Relaxed structures: amorphous Co72B12Fe8Nb8

A learned potential made each cell by melting and quenching, and DFT then relaxed it at 0 K.

A cell of the glass, with its volume free (12 B, 72 Co, 8 Fe and 8 Nb atoms), relaxed in r2SCAN:
100
Lattice="10.2919 0 0 0 10.2919 0 0 0 10.2919" pbc="T T T"
Co 4.692 2.177 0.081
Co 0.411 0.899 0.194
Co 7.684 6.202 0.283
Co 8.561 4.082 0.42
Fe 5.268 6.17 0.695
Co 6.511 8.463 0.696
Co 3.025 6.669 0.837
Co 6.249 3.927 0.934
Co 2.113 9.174 0.943
Co 8.495 1.783 0.972
B 6.397 1.908 1.031
Co 0.873 7.165 1.142
Co 4.38 0.081 1.176
Co 2.49 1.447 1.243
Co 8.603 9.825 1.155
Co 0.559 3.286 1.349
Nb 3.27 4.079 1.324
Co 8.916 7.652 1.576
Co 9.686 5.418 1.845
Co 4.627 8.211 2.06
Co 6.468 0.26 2.215
B 8.996 3.178 2.384
Co 6.97 6.531 2.429
Nb 0.396 1.161 2.736
B 3.802 6.061 2.654
Co 7.104 2.47 2.866
Co 5.388 4.879 2.879
Co 1.769 5.336 2.879
Nb 4.495 2.023 2.969
Co 2.594 9.968 3.012
B 0.461 6.863 3.059
Co 2.437 7.638 3.116
Co 0.032 8.855 3.097
Co 1.997 2.963 3.42
Co 7.862 4.626 3.364
Nb 7.305 8.669 3.448
B 3.622 4.234 3.611
Co 8.541 0.529 3.656
Co 10.204 4.04 3.73
Co 9 6.62 3.97
Co 5.12 7.263 4.03
Co 4.768 9.735 4.022
Co 2.674 0.983 4.844
Co 8.417 2.738 4.831
Co 3.384 5.904 4.751
Co 6.399 1.011 4.932
Nb 5.785 3.64 4.899
Fe 6.932 6.208 5.087
Co 0.723 7.156 5.117
Co 0.628 10.13 5.091
Co 9.05 8.738 5.208
B 4.476 1.743 5.332
Co 2.574 8.699 5.252
Co 0.526 2.338 5.393
Co 1.375 4.852 5.404
Fe 3.163 3.381 5.498
Co 9.325 4.843 5.814
Co 6.608 8.915 5.865
Co 8.767 0.577 6.097
Co 4.631 7.668 6.188
B 7.122 2.259 6.405
Fe 4.435 10.219 6.377
Co 4.808 5.263 6.688
Co 8.689 6.998 6.712
B 2.117 10.17 6.72
Co 7.223 4.355 6.824
Co 2.533 6.729 6.757
Co 2.715 1.756 7.1
Co 8.886 2.629 7.226
B 8.185 9.188 7.153
Co 6.45 6.818 7.339
Co 0.718 3.566 7.375
Nb 0.317 8.695 7.42
Co 6.786 0.559 7.51
Nb 5.056 2.631 7.515
Co 0.5 5.951 7.487
Fe 0.503 1.07 7.662
Co 2.735 4.621 7.67
Co 3.207 8.715 7.742
Fe 5.682 8.891 8.253
Co 9.004 4.71 8.439
B 7.945 6.434 8.585
Co 4.279 6.597 8.68
Co 4.34 0.507 8.811
Fe 8.762 0.466 8.915
Co 6.508 4.964 8.938
Co 8.006 8.446 9.029
Co 2.098 10.194 9.096
Co 7.249 2.61 9.198
Fe 1.871 7.29 9.169
Nb 2.274 2.647 9.35
Co 4.503 4.215 9.35
Co 9.882 2.709 9.371
B 6.292 7.123 9.354
B 2.839 5.26 9.613
Co 9.742 6.756 9.55
Co 0.866 4.915 9.81
Co 6.501 0.35 9.986
Co 4.117 8.555 9.997
Co 0.015 8.955 10.088

A cell of the glass, with its volume free (12 B, 72 Co, 8 Fe and 8 Nb atoms), relaxed in r2SCAN:
100
Lattice="10.2956 0 0 0 10.2956 0 0 0 10.2956" pbc="T T T"
Co 6.685 0.327 0.332
Co 7.415 4.15 0.347
Co 3.157 4.78 0.591
Co 8.764 9.8 0.587
Co 4.333 10.016 0.722
Co 1.852 0.611 0.842
Co 0.45 6.937 0.796
Co 2.407 8.551 0.849
Co 9.681 3.632 0.906
Co 6.832 6.27 0.963
B 5.326 1.593 1.225
Co 1.807 2.934 1.322
Co 5.102 3.567 1.272
Fe 8.684 7.611 1.334
Co 10.006 1.304 1.624
Co 6.517 8.584 1.679
Nb 7.634 2.182 2.004
Co 4.771 5.757 2.004
Co 2.503 6.661 2.105
Co 0.413 9.18 2.177
Co 3.626 1.606 2.308
Co 8.866 5.278 2.337
Co 1.059 4.916 2.382
B 2.993 9.901 2.362
Co 4.339 8.337 2.601
Co 5.799 0.325 2.676
Co 6.681 4.6 2.75
Co 8.202 9.921 2.841
Co 3.353 4.067 2.986
Co 10.196 3.059 3.136
Fe 1.53 0.989 3.268
Fe 0.182 6.945 3.354
Co 6.152 6.894 3.45
B 3.884 6.582 3.571
Co 8.226 7.746 3.605
Nb 5.415 2.638 3.866
Co 9.579 0.993 4.046
Co 8.204 3.257 4.226
Co 4.037 10.111 4.239
Nb 2.149 8.484 4.276
Co 6.328 9.18 4.348
Co 1.724 3.51 4.456
Co 5.004 5.107 4.545
Co 2.29 5.819 4.583
Co 9.917 5.012 4.709
Co 9.985 9.023 4.737
Co 7.283 1.002 4.791
Co 7.538 5.441 4.864
Fe 3.26 1.843 4.965
B 9.035 6.932 5.243
Co 4.539 7.602 5.156
Co 1.383 0.569 5.578
Co 10.221 2.658 5.744
Co 0.593 7.023 5.928
Co 7.038 7.523 5.887
B 8.339 2.229 6.04
Co 5.31 1.052 6.076
Co 6.604 3.377 6.061
B 5.256 9.289 6.053
Co 9.217 0.357 6.288
B 8.775 3.953 6.31
B 1.877 2.683 6.396
Nb 3.744 4.188 6.576
Co 3.339 9.506 6.6
Co 5.954 5.627 6.69
Fe 2.844 6.975 6.7
Co 9.079 8.284 6.91
Co 7.087 9.634 6.908
Nb 0.95 4.733 6.961
Co 1.057 9.049 7.135
Fe 8.772 5.871 7.183
Co 3.161 1.525 7.378
Co 5.243 7.933 7.569
Co 7.372 1.543 7.672
Nb 0.495 1.368 7.911
Co 5.165 2.624 7.851
B 4.556 6.164 8.087
Co 7.376 3.961 8.257
Co 0.68 6.871 8.48
Nb 5.128 10.284 8.47
Co 9.696 3.657 8.611
Co 2.814 5.559 8.64
Co 8.755 10.061 8.584
Co 2.893 8.152 8.674
Co 2.174 3.169 8.839
Fe 6.785 6.287 8.808
Fe 2.597 0.059 9.088
Co 8.877 7.747 9.196
Co 5.072 4.546 9.293
Co 6.754 8.532 9.602
Co 0.585 9.068 9.57
Co 8.595 1.879 9.833
Co 6.217 2.364 9.8
Co 9.012 5.595 9.816
B 10.268 0.626 10.037
Co 0.963 4.862 10.016
Co 3.8 2.05 10.079
B 0.498 2.35 10.05
B 2.211 6.703 10.142
Nb 4.564 7.231 10.289

A cell of the glass, with its volume free (12 B, 72 Co, 8 Fe and 8 Nb atoms), relaxed in r2SCAN:
100
Lattice="10.2911 0 0 0 10.2911 0 0 0 10.2911" pbc="T T T"
Co 9.156 6.739 0.02
Co 0.714 4.915 0.09
Co 1.124 10.183 0.097
Nb 4.469 6.654 0.301
Nb 1.552 7.435 0.27
Co 6.914 5.365 0.36
B 1.291 1.831 0.529
Co 3.079 2.863 0.558
Co 5.64 2.372 0.888
B 6.654 7.489 0.856
Co 3.318 9.471 0.991
Co 9.622 8.735 1.16
B 5.71 0.136 1.309
Co 9.056 4.617 1.34
B 8.94 2.628 1.39
Co 4.786 4.373 1.601
Co 2.498 5.141 1.582
Co 9.77 0.8 1.82
Co 7.398 9.315 1.815
Co 0.822 3.286 1.871
Co 4.133 1.115 2.074
Co 7.375 1.513 2.133
Co 8.22 6.941 2.12
Co 5.089 8.469 2.246
Fe 1.925 1.099 2.277
Co 1.214 9.137 2.346
Fe 7.076 3.928 2.367
Co 2.865 7.443 2.404
B 4.109 5.947 2.694
Nb 0.331 6.189 2.685
Co 6.164 6.203 2.688
Co 3.134 3.296 3.004
Fe 9.399 2.8 3.435
Co 5.797 0.139 3.504
Co 5.309 2.49 3.504
Co 3.31 9.579 3.521
Co 9.464 8.595 3.598
Co 8.662 5.022 3.942
Co 2.548 5.489 4.038
Fe 6.691 8.221 4.024
Co 5 4.68 4.093
Co 0.893 0.272 4.238
Nb 8.348 0.399 4.207
Co 1.367 2.489 4.181
B 8.396 6.996 4.165
Co 4.455 7.224 4.318
Co 7.306 2.94 4.501
Nb 1.679 7.887 4.626
Co 3.556 1.378 4.684
Co 0.452 4.404 5
Co 9.896 6.839 5.438
Co 4.642 9.54 5.428
B 6.627 9.721 5.518
Co 2.93 3.68 5.592
Co 5.96 1.295 5.7
B 8.681 3.671 5.681
Nb 6.919 5.669 5.654
Co 9.85 2 5.776
Co 8.105 8.429 5.882
Co 10.085 9.499 5.904
Co 4.02 5.653 6.036
Co 2.381 9.923 6.049
Co 5.27 3.451 6.133
Co 1.704 5.755 6.411
Co 1.807 1.862 6.485
B 7.25 2.757 6.488
Co 5.859 7.641 6.516
Fe 3.566 7.858 6.558
Co 8.067 0.642 6.747
Co 9.434 5.071 6.862
Co 4.037 1.067 7.137
Co 1.112 8.025 7.165
Co 8.726 7.195 7.737
B 8.823 9.357 7.72
Co 0.746 0.08 7.771
Co 8.754 2.867 7.772
Co 1.025 3.856 7.849
B 0.225 1.981 7.926
Co 3.699 3.233 7.917
Nb 6.106 9.723 7.867
Co 6.962 4.444 7.968
Co 4.967 5.661 8.02
Co 6.194 2.121 8.16
Co 0.546 6.215 8.45
Co 2.864 6.779 8.434
B 4.798 7.758 8.426
Nb 2.975 9.327 8.736
Co 2.046 1.765 8.949
Fe 6.737 6.945 8.89
Co 9.06 0.711 9.05
Co 8.891 4.837 9.138
Co 10.188 8.62 9.056
Co 2.777 4.76 9.413
Co 5.215 3.955 9.56
Fe 4.442 1.062 9.672
Fe 7.979 8.839 9.75
Co 10.104 2.749 9.904
Co 6.998 0.667 10.118
Co 7.675 2.985 10.098
Co 5.532 8.938 10.173

A cell of the glass, with its volume free (12 B, 72 Co, 8 Fe and 8 Nb atoms), relaxed in r2SCAN:
100
Lattice="10.2829 0 0 0 10.2829 0 0 0 10.2829" pbc="T T T"
B 7.114 1.083 0.065
Co 5.899 7.828 0.066
Co 0.573 2.399 0.343
Nb 4.463 3.765 0.632
Co 9.594 4.541 0.736
Co 1.776 4.856 0.741
Co 3.616 6.517 0.747
Co 7.964 9.328 0.692
Co 5.772 10.09 0.711
Co 3.718 1.186 0.763
Co 8.448 2.322 0.831
Co 7.064 4.238 0.833
Co 8.092 6.928 0.823
Fe 3.758 8.941 0.823
Co 1.637 8.406 1.08
Co 10.183 0.2 1.38
Co 0.087 6.662 1.536
Co 6.039 2.028 1.599
Co 5.782 6.042 1.555
Co 2.167 2.857 1.886
Co 2.179 0.388 2.294
Fe 7.858 0.655 2.444
Co 6.597 8.211 2.466
B 7.583 3.023 2.586
Co 9.66 2.693 2.73
Co 3.744 5.037 2.708
Co 8.88 8.475 2.746
Co 2.068 6.661 2.832
Co 4.357 7.48 2.919
Co 0.742 4.626 2.951
Nb 8.132 5.485 2.96
B 2.821 8.825 3.043
Nb 4.828 10.141 3.029
Co 4.094 2.463 3.074
Co 5.917 4.046 3.073
Co 0.81 8.773 3.137
B 5.582 6.052 3.559
Co 10.202 0.606 3.657
Co 1.728 1.955 4.03
Co 10.235 6.736 4.009
Co 6.194 1.787 4.063
Co 2.585 4.018 4.36
Co 7.294 9.757 4.365
B 3.721 8.581 4.562
Co 7.759 3.396 4.713
Co 8.195 7.473 4.838
Co 10.198 3.284 4.886
Co 2.374 10.113 4.851
Co 3.702 6.204 4.971
Co 6.671 5.557 5.128
Co 1.852 7.743 5.066
Fe 8.526 1.236 5.206
Co 9.919 9.119 5.176
Co 5.101 3.892 5.316
Nb 5.797 7.891 5.283
Co 4.831 0.025 5.414
Co 3.745 2.083 5.395
Co 9.044 5.248 5.526
Co 1.175 5.384 5.489
Co 0.443 0.932 6.057
Co 1.594 2.844 6.457
B 1.494 9.208 6.52
Nb 6.306 1.584 6.68
Co 3.108 4.424 6.676
Co 3.628 8.566 6.677
Fe 7.893 9.247 6.665
Co 9.107 3.073 7.022
Co 4.945 5.952 7.002
Nb 10.183 7.307 6.993
Co 6.861 4.169 7.077
Co 7.623 6.521 7.188
Co 2.383 6.592 7.176
B 5.465 9.683 7.156
Nb 3.06 0.759 7.432
B 8.623 0.944 7.423
B 9.093 5.196 7.461
Co 10.21 9.759 7.787
Co 4.696 3.353 7.856
Co 5.925 7.936 7.975
Fe 0.52 1.774 8.297
Nb 0.733 4.441 8.402
Co 2.001 8.77 8.589
Co 6.8 10.208 8.661
Co 7.604 2.271 8.772
Co 8.228 8.376 8.823
Fe 3.256 5.098 8.949
Co 3.871 7.38 8.906
Co 4.411 9.685 8.996
Co 8.04 4.656 9.063
B 6.201 3.61 9.191
B 7.255 6.683 9.206
Co 5.626 5.543 9.269
Fe 9.498 6.393 9.335
Co 5.237 1.691 9.374
Co 2.63 2.728 9.35
B 9.338 3.067 9.387
Fe 9.119 0.589 9.574
Co 1.522 6.748 9.59
Co 10.198 8.632 9.95
Co 1.701 0.335 9.954
